Relaxed structures from a DFT study of N on O's site in amorphous InGaZnO4 of low density (4.75 g/cm³)

They can include metastable forms and reference structures, such as a clean host or a free molecule. Learned potentials proposed many of the starting structures, and made any amorphous part.

A periodic cell (Ga24In24NO95Zn24, charge +1), relaxed in r2SCAN:
168
Lattice="13.7055 0 0 0 13.7055 0 0 0 13.7055" pbc="T T T"
In 7.031 1.456 0.008
O 2.17 12.719 0.009
Zn 12.124 11.3 0.116
O 7.561 8.2 0.217
Zn 1.131 10.896 0.215
O 13.103 0.963 0.442
Ga 7.657 6.364 0.401
Ga 3.154 8.308 0.376
O 4.901 7.969 0.658
O 10.369 11.413 0.818
In 4.003 11.483 0.837
O 6.322 5.199 0.945
Ga 10.372 7.471 0.887
O 8.611 0.496 0.974
O 11.803 6.269 0.954
O 5.911 10.668 1.006
Zn 3.772 2.032 1.053
In 10.348 4.383 1.105
In 0.076 6.886 1.118
O 5.618 2.307 1.188
O 2.532 9.953 1.17
O 9.188 6.097 1.317
O 2.167 7.068 1.266
O 13.538 11.952 1.428
In 1.037 0.107 1.453
Ga 6.428 8.954 1.549
Zn 12.23 1.901 1.8
O 8.744 3.109 1.883
Zn 5.026 6.421 1.885
O 2.313 1.639 2.15
Zn 6.792 3.687 2.108
O 10.599 8.621 2.233
O 11.827 3.664 2.292
O 13.503 8.641 2.284
In 9.754 10.492 2.497
Ga 9.167 1.433 2.551
O 7.813 9.799 2.616
O 3.913 12.341 2.72
O 0.6 5.648 2.801
O 10.889 0.908 2.888
O 3.859 5.322 2.941
Zn 1.612 9.117 2.853
Ga 2.321 6.278 3.022
O 6.064 7.721 2.973
Ga 12.057 8.684 3.414
In 13.303 11.735 3.503
O 1.202 13.316 3.547
O 13.366 1.85 3.589
In 13.344 4.075 3.693
O 11.617 10.522 3.751
O 6.372 3.837 3.935
O 2.536 7.85 3.931
Ga 2.512 12.015 3.878
O 1.323 10.655 3.982
O 8.36 1.107 4.181
In 1.76 1.595 4.17
O 9.062 11.527 4.245
Zn 5.101 12.779 4.221
Ga 7.547 10.354 4.325
Ga 11.962 0.956 4.439
Zn 4.878 4.861 4.503
O 1.432 3.581 4.726
Ga 5.905 7.908 4.782
O 12.276 12.92 4.878
O 5.752 0.773 4.96
O 11.804 7.952 5
O 6.507 11.732 4.971
In 7.179 2.56 5.238
Zn 10.779 11.718 5.171
O 12.237 4.816 5.284
O 3.379 12.555 5.373
In 7.989 13.174 5.405
O 7.274 8.997 5.486
O 4.624 8.998 5.555
O 5.721 6.305 5.667
O 11.61 1.771 6.044
In 2.688 8.378 5.988
O 2.866 1.766 6.085
In 12.883 6.681 6.052
In 10.801 3.724 6.182
O 3.876 4.508 6.176
O 1.192 6.895 6.222
Ga 4.629 1.146 6.346
Ga 2.306 3.615 6.335
N 8.812 3.051 6.62
O 9.811 12.626 6.61
Zn 5.951 9.91 6.719
O 5.87 2.427 7.037
O 1.998 10.094 7.011
Ga 3.046 11.68 6.961
Ga 4.59 5.989 7.074
O 9.039 1.661 7.196
Zn 10.791 0.506 7.261
O 7.226 13.341 7.458
O 4.654 11.074 7.554
O 3.389 7.187 7.703
O 4.447 0.023 7.772
O 1.434 4.134 7.846
O 10.543 4.933 7.912
Zn 8.686 11.942 8.016
O 13.056 6.438 8.123
O 7.163 10.722 8.134
In 1.49 6.246 8.218
Ga 5.82 12.308 8.181
O 1.907 12.495 8.227
Zn 7.428 1.36 8.284
Zn 8.963 3.928 8.435
Ga 5.372 3.364 8.562
In 2.717 0.719 8.731
O 5.148 5.169 8.657
O 0.765 1.368 8.932
Zn 0.263 3.174 9.04
In 1.489 10.517 9.013
Ga 11.801 5.565 9.1
O 11.446 13.688 9.088
O 7.102 3.116 9.306
O 3.992 2.439 9.351
Zn 13.606 13.496 9.581
Zn 7.781 10.172 9.9
O 13.264 11.54 9.892
O 9.116 11.705 9.871
O 12.602 4.106 9.971
O 5.851 12.555 10.013
Zn 10.264 1.111 10.115
O 9.687 3.098 10.08
O 0.66 8.935 10.147
O 3.239 10.646 10.094
O 2.132 6.147 10.207
In 11.114 11.812 10.204
O 8.253 0.864 10.318
In 4.142 5.798 10.424
O 8.638 8.482 10.433
O 11.214 6.667 10.471
O 11.374 9.753 10.735
O 3.136 0.198 10.8
Zn 4.078 12.219 10.811
Ga 8.055 2.705 10.862
O 5.174 7.486 10.908
Ga 10.329 8.247 10.994
Ga 13.184 9.955 11.062
Ga 7.005 13.428 11.07
Zn 11.317 3.383 11.252
In 4.3 9.368 11.266
In 4.257 2.123 11.41
Zn 1.355 7.494 11.394
O 6.45 9.845 11.369
O 0.337 0.162 11.587
O 4.736 4.171 11.623
In 7.097 7.862 11.724
O 11.195 1.528 11.783
O 5.912 0.937 12.011
Ga 2.037 0.263 12.289
O 7.544 5.942 12.297
O 2.73 8.511 12.338
O 11.35 12.616 12.313
In 11.9 6.155 12.419
Ga 12.485 0.481 12.479
O 4.459 11.337 12.518
O 7.678 12.524 12.53
O 7.658 3.083 12.561
Zn 6.259 4.528 12.691
O 0.087 6.858 12.703
O 10.975 4.366 12.826
O 10.518 7.816 12.799
O 13.419 10.332 12.817
Zn 6.433 11.03 12.898
O 2.934 1.747 12.993
In 9.512 12.845 13.38

A periodic cell (Ga24In24NO95Zn24, charge +1), relaxed in HSE06:
168
Lattice="13.7055 0 0 0 13.7055 0 0 0 13.7055" pbc="T T T"
In 7.028 1.486 0.018
O 2.162 12.743 0.011
Zn 12.118 11.32 0.116
O 7.539 8.196 0.205
Zn 1.127 10.93 0.213
Ga 7.664 6.371 0.395
Ga 3.15 8.31 0.378
O 13.099 0.973 0.452
O 4.889 7.983 0.691
O 10.356 11.402 0.826
In 4.01 11.461 0.843
O 6.334 5.212 0.949
Ga 10.392 7.47 0.896
O 8.594 0.497 0.961
Zn 3.757 2.061 1.04
O 11.815 6.275 0.957
O 5.914 10.664 1.013
In 10.35 4.389 1.105
In 0.085 6.87 1.126
O 5.613 2.319 1.188
O 2.525 9.958 1.152
O 9.199 6.1 1.298
O 2.163 7.084 1.282
In 1.035 0.122 1.446
O 13.528 11.975 1.428
Ga 6.43 8.951 1.555
Zn 12.23 1.918 1.815
O 8.75 3.101 1.863
Zn 5.039 6.431 1.897
O 2.298 1.656 2.137
Zn 6.796 3.697 2.117
O 11.823 3.686 2.29
O 10.6 8.608 2.253
O 13.498 8.603 2.306
Ga 9.156 1.431 2.547
In 9.764 10.474 2.503
O 7.825 9.797 2.61
O 3.903 12.353 2.697
O 0.619 5.62 2.78
O 10.878 0.932 2.892
Zn 1.602 9.118 2.857
O 3.867 5.343 2.959
Ga 2.322 6.282 3.027
O 6.077 7.728 2.991
Ga 12.059 8.68 3.433
In 13.302 11.754 3.492
O 1.198 13.346 3.531
O 13.349 1.875 3.597
In 13.318 4.102 3.703
O 11.638 10.523 3.738
O 1.318 10.688 3.944
Ga 2.504 12.046 3.857
O 6.405 3.836 3.952
O 2.507 7.848 3.951
In 1.743 1.631 4.142
O 8.347 1.092 4.176
O 9.083 11.495 4.248
Zn 5.099 12.802 4.203
Ga 7.549 10.349 4.313
Ga 11.956 0.967 4.439
Zn 4.902 4.855 4.507
O 1.393 3.594 4.731
Ga 5.928 7.887 4.801
O 5.731 0.798 4.947
O 6.529 11.758 4.902
O 12.272 12.928 4.857
O 11.807 7.976 5.029
In 7.18 2.544 5.247
Zn 10.797 11.698 5.175
O 12.203 4.841 5.284
O 3.376 12.543 5.356
In 8.009 13.152 5.384
O 7.277 9.008 5.486
O 4.634 8.937 5.597
O 5.753 6.287 5.689
O 2.868 1.787 6.017
O 11.596 1.783 6.038
In 2.685 8.357 5.999
In 12.856 6.693 6.083
In 10.792 3.73 6.193
O 3.866 4.515 6.159
O 1.157 6.923 6.248
Ga 4.611 1.158 6.33
Ga 2.302 3.618 6.314
N 8.818 3.031 6.618
O 9.808 12.625 6.594
Zn 5.95 9.871 6.751
Ga 3.05 11.672 6.941
O 5.861 2.422 7.04
O 2.015 10.081 7.011
Ga 4.596 5.973 7.073
O 9.051 1.683 7.22
Zn 10.785 0.506 7.258
O 7.227 13.333 7.429
O 4.668 11.095 7.518
O 3.378 7.154 7.688
O 4.433 0.035 7.753
O 1.442 4.131 7.834
O 10.541 4.935 7.916
Zn 8.682 11.928 8.002
O 13.053 6.426 8.136
O 7.155 10.716 8.145
In 1.486 6.229 8.21
Ga 5.822 12.315 8.171
O 1.931 12.466 8.232
Zn 7.427 1.353 8.269
Zn 8.949 3.941 8.431
Ga 5.368 3.346 8.571
O 5.122 5.144 8.661
In 2.732 0.679 8.768
O 0.796 1.354 8.939
Zn 0.284 3.164 9.036
In 1.524 10.501 9.009
Ga 11.799 5.554 9.109
O 11.432 13.692 9.095
O 7.099 3.115 9.301
O 4.011 2.406 9.376
Zn 13.58 13.514 9.593
O 9.147 11.676 9.841
Zn 7.798 10.16 9.902
O 13.249 11.553 9.893
O 12.601 4.088 9.955
O 5.846 12.586 10
Zn 10.258 1.121 10.13
O 9.677 3.105 10.084
O 3.273 10.612 10.082
O 2.14 6.147 10.191
O 0.676 8.964 10.16
In 11.12 11.811 10.208
O 8.238 0.864 10.324
In 4.138 5.789 10.424
O 8.652 8.468 10.445
O 11.226 6.659 10.486
O 11.384 9.752 10.737
O 3.139 0.17 10.819
Zn 4.091 12.191 10.823
Ga 8.05 2.705 10.851
O 5.184 7.465 10.894
Ga 10.346 8.243 11.001
Ga 13.189 9.98 11.057
Ga 6.991 13.436 11.084
Zn 11.313 3.397 11.258
In 4.311 9.339 11.262
In 4.266 2.122 11.423
Zn 1.357 7.485 11.395
O 6.447 9.821 11.365
O 0.324 0.179 11.599
O 4.723 4.173 11.629
In 7.101 7.849 11.707
O 11.208 1.543 11.777
O 5.907 0.928 12.044
Ga 2.028 0.274 12.288
O 7.543 5.946 12.298
O 2.764 8.469 12.332
O 11.318 12.639 12.327
In 11.907 6.164 12.433
Ga 12.475 0.495 12.493
O 7.633 3.08 12.542
O 4.452 11.306 12.532
O 7.689 12.491 12.502
Zn 6.251 4.54 12.694
O 0.095 6.837 12.716
O 10.992 4.38 12.839
O 10.536 7.822 12.809
O 13.418 10.362 12.809
Zn 6.43 11.008 12.897
O 2.926 1.764 12.975
In 9.484 12.818 13.399

A periodic cell (Ga24In24NO95Zn24, net moment 1 μB), relaxed in r2SCAN:
168
Lattice="13.7055 0 0 0 13.7055 0 0 0 13.7055" pbc="T T T"
Zn 12.102 11.403 0.036
O 2.199 12.693 0.022
In 6.98 1.473 0.089
O 7.528 8.222 0.178
Zn 1.101 10.884 0.246
O 13.105 1.019 0.365
Ga 7.638 6.392 0.377
Ga 3.149 8.306 0.389
O 4.886 7.955 0.706
O 10.338 11.539 0.715
In 3.992 11.481 0.814
O 8.587 0.482 0.95
Ga 10.374 7.475 0.862
Zn 3.748 2.044 1.023
O 6.306 5.239 0.964
O 11.797 6.272 0.958
O 5.875 10.639 1.04
In 10.325 4.394 1.108
In 0.067 6.901 1.114
O 2.521 9.947 1.172
O 5.574 2.307 1.291
O 9.171 6.119 1.299
O 2.156 7.067 1.277
In 1.032 0.145 1.392
O 13.518 12.013 1.381
Ga 6.416 8.932 1.558
Zn 12.223 1.91 1.752
O 8.736 3.117 1.898
Zn 5.02 6.424 1.936
O 2.257 1.701 2.104
Zn 6.784 3.716 2.097
O 10.613 8.674 2.164
O 11.795 3.654 2.297
O 13.514 8.665 2.263
In 9.753 10.559 2.365
Ga 9.162 1.419 2.507
O 7.853 9.758 2.568
O 3.908 12.356 2.698
O 10.884 0.887 2.817
O 0.582 5.681 2.819
Zn 1.612 9.128 2.875
O 3.832 5.327 2.965
Ga 2.307 6.301 3.039
O 6.079 7.718 3.014
Ga 12.053 8.732 3.373
In 13.3 11.783 3.452
O 1.216 13.342 3.497
O 13.34 1.856 3.573
In 13.338 4.076 3.662
O 11.611 10.569 3.671
O 6.354 3.856 3.921
O 2.558 7.873 3.945
Ga 2.508 12.034 3.855
O 1.3 10.691 3.955
In 1.746 1.612 4.133
O 8.376 1.114 4.165
O 9.07 11.523 4.165
Zn 5.094 12.774 4.204
Ga 7.578 10.316 4.267
Ga 11.91 0.966 4.395
Zn 4.858 4.852 4.512
O 1.41 3.583 4.722
Ga 5.952 7.877 4.832
O 12.289 12.947 4.847
O 5.729 0.786 4.922
O 6.513 11.697 4.892
O 11.879 8.017 4.98
Zn 10.791 11.73 5.108
In 7.151 2.552 5.195
O 12.213 4.871 5.204
In 8.005 13.122 5.299
O 3.389 12.521 5.36
O 7.327 8.999 5.481
O 4.684 8.963 5.625
O 5.748 6.264 5.694
O 11.393 1.775 5.949
O 2.869 1.76 6.035
In 10.736 3.781 6.045
In 12.936 6.692 6.005
In 2.762 8.309 6.028
O 3.87 4.47 6.177
O 1.257 6.835 6.202
Ga 4.634 1.17 6.328
Ga 2.288 3.595 6.333
N 8.682 3.373 6.506
O 9.829 12.66 6.52
Zn 6.024 9.953 6.716
O 5.9 2.433 7.042
O 2.074 10.035 7.035
Ga 3.088 11.638 6.953
Ga 4.659 5.874 7.122
Zn 10.837 0.483 7.324
O 7.297 13.419 7.332
O 4.741 11.145 7.522
O 3.447 7.076 7.745
O 4.493 0.072 7.773
O 1.388 4.103 7.829
O 10.736 4.776 7.881
Zn 8.761 12.021 7.987
Zn 7.57 1.432 8.136
O 13.088 6.51 8.09
O 7.229 10.811 8.112
Ga 5.895 12.403 8.144
In 1.503 6.2 8.216
O 1.948 12.467 8.199
O 9.502 1.5 8.371
Zn 9.287 3.589 8.436
In 2.729 0.679 8.749
Ga 5.381 3.197 8.662
O 5.247 5.027 8.688
O 0.786 1.344 8.931
In 1.528 10.491 9.031
O 11.648 13.483 9.05
Zn 0.269 3.138 9.099
Ga 11.881 5.565 9.068
O 3.859 2.45 9.373
O 6.805 2.455 9.647
Zn 13.624 13.451 9.557
O 9.198 11.746 9.832
Zn 7.819 10.254 9.907
O 13.401 11.429 9.919
O 12.666 4.161 10.02
O 3.33 10.617 10.028
O 5.979 12.668 9.98
Zn 10.278 0.936 10.065
O 2.138 6.064 10.204
O 0.739 8.863 10.172
In 11.214 11.733 10.172
O 9.436 3.575 10.317
In 4.152 5.721 10.388
O 11.255 6.653 10.442
O 8.675 8.527 10.401
O 11.439 9.703 10.733
O 3.223 0.115 10.787
Zn 4.221 12.161 10.775
O 5.17 7.42 10.875
Ga 8.062 2.666 11.039
Ga 10.356 8.218 10.964
Ga 13.258 9.878 11.087
O 8.589 0.809 11.238
Zn 11.211 3.455 11.167
In 4.29 9.3 11.238
Ga 7.057 13.432 11.205
O 6.432 9.801 11.294
O 11.444 1.59 11.448
In 4.33 2.055 11.394
Zn 1.384 7.406 11.402
O 0.422 0.071 11.569
O 4.694 4.129 11.641
In 7.116 7.839 11.635
O 5.847 0.792 12.176
O 11.382 12.697 12.236
Ga 2.114 0.193 12.261
O 7.51 5.946 12.288
O 2.742 8.454 12.343
Ga 12.558 0.537 12.371
In 11.905 6.103 12.402
O 4.453 11.248 12.497
O 7.672 12.275 12.506
O 7.516 3.13 12.693
Zn 6.185 4.567 12.715
O 0.081 6.838 12.704
O 10.503 7.758 12.764
O 13.398 10.317 12.841
O 11.042 4.3 12.871
Zn 6.419 10.886 12.917
O 2.959 1.704 12.963
In 9.47 12.954 13.185

A periodic cell (Ga24In24NO95Zn24, net moment 1 μB), relaxed in HSE06:
168
Lattice="13.7055 0 0 0 13.7055 0 0 0 13.7055" pbc="T T T"
Zn 12.099 11.403 0.049
O 2.194 12.713 0.024
In 6.979 1.481 0.071
O 7.516 8.22 0.176
Zn 1.102 10.916 0.237
O 13.101 1.016 0.382
Ga 7.645 6.398 0.371
Ga 3.151 8.309 0.386
O 4.881 7.97 0.726
O 10.33 11.514 0.742
In 3.997 11.465 0.818
O 8.577 0.49 0.936
Ga 10.392 7.476 0.87
Zn 3.739 2.063 1.018
O 6.318 5.249 0.963
O 11.809 6.28 0.961
O 5.877 10.64 1.041
In 10.333 4.401 1.111
In 0.077 6.882 1.12
O 2.518 9.952 1.151
O 5.578 2.306 1.269
O 9.185 6.12 1.277
O 2.154 7.091 1.29
In 1.031 0.15 1.393
O 13.516 12.023 1.388
Ga 6.421 8.937 1.562
Zn 12.225 1.921 1.772
O 8.749 3.114 1.885
Zn 5.036 6.434 1.938
O 2.25 1.702 2.1
Zn 6.789 3.715 2.091
O 10.612 8.656 2.191
O 11.8 3.675 2.294
O 13.509 8.619 2.291
In 9.764 10.534 2.392
Ga 9.152 1.419 2.503
O 7.856 9.77 2.57
O 3.902 12.359 2.68
O 10.873 0.909 2.829
O 0.608 5.643 2.786
Zn 1.606 9.125 2.872
O 3.842 5.349 2.97
Ga 2.311 6.304 3.038
O 6.083 7.734 3.026
Ga 12.054 8.719 3.397
In 13.304 11.791 3.45
O 1.213 13.36 3.491
O 13.326 1.873 3.585
In 13.32 4.099 3.671
O 11.637 10.56 3.674
Ga 2.506 12.055 3.842
O 6.372 3.85 3.918
O 1.302 10.711 3.924
O 2.529 7.866 3.964
In 1.728 1.636 4.115
O 8.353 1.092 4.153
O 9.098 11.485 4.189
Zn 5.097 12.796 4.19
Ga 7.575 10.318 4.267
Ga 11.907 0.972 4.4
Zn 4.876 4.849 4.507
O 1.378 3.589 4.723
Ga 5.958 7.868 4.843
O 6.541 11.734 4.838
O 12.287 12.949 4.83
O 5.691 0.82 4.901
O 11.866 8.025 5.01
Zn 10.817 11.703 5.129
In 7.135 2.532 5.184
O 12.19 4.889 5.206
O 3.388 12.507 5.347
In 8.044 13.103 5.292
O 7.315 9.011 5.483
O 5.764 6.255 5.703
O 4.681 8.922 5.657
O 11.39 1.785 5.949
O 2.858 1.776 5.99
In 10.728 3.786 6.048
In 12.899 6.702 6.044
In 2.748 8.303 6.037
O 3.855 4.481 6.153
O 1.21 6.877 6.231
Ga 4.612 1.184 6.314
Ga 2.283 3.598 6.314
N 8.679 3.354 6.479
O 9.839 12.654 6.524
Zn 6.014 9.917 6.751
Ga 3.092 11.635 6.943
O 5.883 2.436 7.029
O 2.083 10.033 7.042
Ga 4.654 5.866 7.111
Zn 10.835 0.488 7.333
O 7.301 13.414 7.312
O 4.751 11.164 7.498
O 3.43 7.055 7.722
O 4.481 0.081 7.755
O 1.396 4.106 7.816
O 10.717 4.794 7.87
Zn 8.76 12 7.982
Zn 7.582 1.431 8.117
O 13.078 6.489 8.109
O 7.222 10.805 8.121
Ga 5.897 12.413 8.134
In 1.496 6.192 8.209
O 1.969 12.451 8.205
O 9.511 1.512 8.372
Zn 9.294 3.594 8.444
Ga 5.382 3.189 8.655
O 5.216 5.015 8.681
In 2.744 0.653 8.776
O 0.814 1.335 8.94
In 1.545 10.488 9.033
Zn 0.287 3.132 9.087
Ga 11.867 5.549 9.079
O 11.643 13.476 9.07
O 3.881 2.421 9.388
O 6.832 2.488 9.609
Zn 13.614 13.464 9.57
O 9.226 11.711 9.816
Zn 7.833 10.234 9.904
O 13.403 11.43 9.917
O 12.652 4.133 9.997
O 3.345 10.597 10.026
O 5.974 12.681 9.97
Zn 10.271 0.939 10.075
O 2.151 6.069 10.185
O 0.754 8.882 10.185
In 11.223 11.728 10.181
O 9.445 3.573 10.329
In 4.154 5.722 10.383
O 8.685 8.508 10.413
O 11.26 6.643 10.46
O 11.449 9.7 10.73
O 3.215 0.101 10.803
O 5.181 7.416 10.846
Zn 4.223 12.149 10.784
Ga 8.059 2.667 11.022
Ga 10.369 8.214 10.97
Ga 13.263 9.891 11.085
O 8.563 0.817 11.205
Zn 11.216 3.45 11.191
In 4.301 9.286 11.229
Ga 7.045 13.442 11.201
O 6.434 9.785 11.298
In 4.32 2.069 11.405
Zn 1.39 7.399 11.402
O 11.433 1.584 11.468
O 0.405 0.085 11.586
O 4.685 4.14 11.64
In 7.115 7.83 11.622
O 5.842 0.809 12.167
Ga 2.101 0.206 12.263
O 7.505 5.956 12.288
O 2.781 8.418 12.334
O 11.354 12.699 12.262
Ga 12.543 0.538 12.393
In 11.912 6.115 12.418
O 4.45 11.234 12.507
O 7.669 12.286 12.498
O 7.499 3.124 12.671
Zn 6.184 4.573 12.715
O 0.093 6.812 12.716
O 10.528 7.773 12.775
O 13.399 10.333 12.836
O 11.061 4.318 12.886
Zn 6.419 10.884 12.915
O 2.949 1.72 12.951
In 9.454 12.912 13.225

A periodic cell (Ga24In24NO95Zn24, charge -1), relaxed in r2SCAN:
168
Lattice="13.7055 0 0 0 13.7055 0 0 0 13.7055" pbc="T T T"
Zn 12.11 11.355 0.015
O 2.219 12.652 0.046
In 7.11 1.58 0.076
O 7.525 8.239 0.171
Zn 1.103 10.844 0.271
O 13.117 0.99 0.39
Ga 7.635 6.411 0.353
Ga 3.146 8.269 0.403
O 4.889 7.936 0.702
O 10.337 11.498 0.676
In 3.997 11.461 0.82
O 8.614 0.438 0.94
O 6.313 5.258 0.946
O 11.788 6.244 0.932
Ga 10.369 7.45 0.852
O 5.877 10.624 1.026
Zn 3.788 2.025 1.07
In 10.28 4.344 1.051
In 0.058 6.875 1.114
O 5.612 2.345 1.238
O 2.534 9.912 1.184
O 9.164 6.093 1.274
O 2.147 7.027 1.285
In 1.052 0.119 1.399
O 13.518 11.979 1.374
Ga 6.409 8.926 1.564
Zn 12.193 1.837 1.787
O 8.683 3.048 1.795
Zn 5.018 6.419 1.951
O 2.269 1.685 2.114
Zn 6.747 3.738 2.12
O 10.618 8.655 2.144
O 11.763 3.619 2.232
O 13.521 8.64 2.267
In 9.759 10.539 2.342
Ga 9.122 1.378 2.518
O 7.853 9.743 2.565
O 3.916 12.333 2.707
O 0.534 5.663 2.83
O 10.845 0.875 2.887
O 3.83 5.3 2.949
Zn 1.625 9.09 2.888
O 6.035 7.75 3.039
Ga 2.282 6.242 3.052
Ga 12.051 8.682 3.367
In 13.315 11.745 3.447
O 1.212 13.325 3.494
O 13.291 1.834 3.592
In 13.223 4.071 3.672
O 11.63 10.514 3.683
O 6.429 3.964 3.944
Ga 2.523 12.029 3.874
O 2.556 7.82 3.955
O 1.326 10.668 3.952
O 8.288 1.121 4.149
In 1.698 1.63 4.127
O 9.095 11.52 4.117
Ga 7.56 10.375 4.235
Zn 5.101 12.885 4.196
Ga 11.901 0.916 4.452
Zn 4.883 4.891 4.52
O 1.329 3.625 4.666
O 5.513 0.971 4.77
O 12.303 12.889 4.847
O 11.82 7.884 4.923
Ga 5.894 7.954 4.859
O 6.531 11.788 4.851
Zn 10.81 11.638 5.125
In 7.096 2.589 5.251
O 12.09 4.734 5.279
In 8.122 13.113 5.322
O 3.37 12.556 5.379
O 7.273 9.094 5.487
O 4.636 9.064 5.629
O 5.709 6.34 5.721
O 2.735 1.822 6.027
In 12.851 6.59 6.018
In 2.73 8.345 6.027
O 11.443 1.677 6.052
O 3.703 4.658 6.072
In 10.594 3.628 6.173
O 1.162 6.934 6.23
Ga 4.524 1.271 6.256
Ga 2.206 3.665 6.278
O 9.878 12.575 6.512
N 8.589 3.156 6.705
Zn 6.034 10.119 6.685
O 5.629 2.653 6.883
O 2.093 10.098 7.043
Ga 3.104 11.714 6.998
Ga 4.599 5.905 7.121
O 7.214 13.651 7.165
Zn 11.005 0.316 7.385
O 4.778 11.261 7.558
O 4.455 0.156 7.705
O 1.333 4.163 7.793
O 10.595 4.955 7.844
O 3.402 7.129 7.758
Zn 7.959 1.634 7.888
O 13.038 6.513 8.1
O 7.306 11.06 8.1
Ga 5.948 12.576 8.092
In 1.462 6.255 8.222
Zn 8.808 12.408 8.201
O 1.953 12.502 8.289
Zn 9.017 3.998 8.432
O 9.456 0.658 8.572
Ga 5.424 3.176 8.622
O 5.212 5.027 8.662
In 2.788 0.735 8.799
O 0.86 1.386 9.015
In 1.56 10.446 9.043
Zn 0.285 3.156 9.076
Ga 11.82 5.571 9.053
O 11.893 13.378 9.055
O 3.932 2.47 9.444
O 6.949 2.51 9.474
Zn 0.099 13.379 9.546
Zn 7.86 10.302 9.838
O 12.626 4.148 9.948
O 9.305 11.68 9.95
O 3.363 10.585 10.017
O 13.512 11.33 9.995
O 5.974 12.797 9.953
Zn 10.375 0.854 10.167
O 9.517 3.392 10.156
O 2.131 5.999 10.198
O 0.79 8.765 10.161
In 11.327 11.676 10.164
In 4.151 5.691 10.377
O 11.203 6.626 10.45
O 8.679 8.536 10.354
O 11.508 9.636 10.726
Zn 4.266 12.135 10.728
O 3.278 0.103 10.819
O 5.166 7.399 10.877
Ga 8.093 2.61 10.96
Ga 10.348 8.222 10.954
Zn 11.234 3.428 11.129
Ga 13.322 9.772 11.114
O 6.432 9.811 11.235
Ga 7.049 13.451 11.241
In 4.288 9.275 11.252
O 8.606 0.798 11.391
Zn 1.412 7.329 11.417
O 11.511 1.575 11.48
In 4.345 2.07 11.46
O 0.479 0.016 11.595
In 7.122 7.864 11.597
O 4.685 4.149 11.686
O 5.896 0.861 12.214
O 11.427 12.672 12.24
Ga 2.167 0.152 12.285
O 7.533 5.98 12.258
Ga 12.614 0.488 12.386
In 11.884 6.098 12.394
O 2.741 8.417 12.354
O 4.448 11.23 12.485
O 7.654 12.238 12.489
O 7.578 3.197 12.591
Zn 6.213 4.592 12.691
O 0.075 6.796 12.7
O 10.983 4.298 12.808
O 10.485 7.758 12.758
O 13.415 10.226 12.871
Zn 6.412 10.855 12.896
O 2.973 1.672 13.01
In 9.467 12.918 13.133
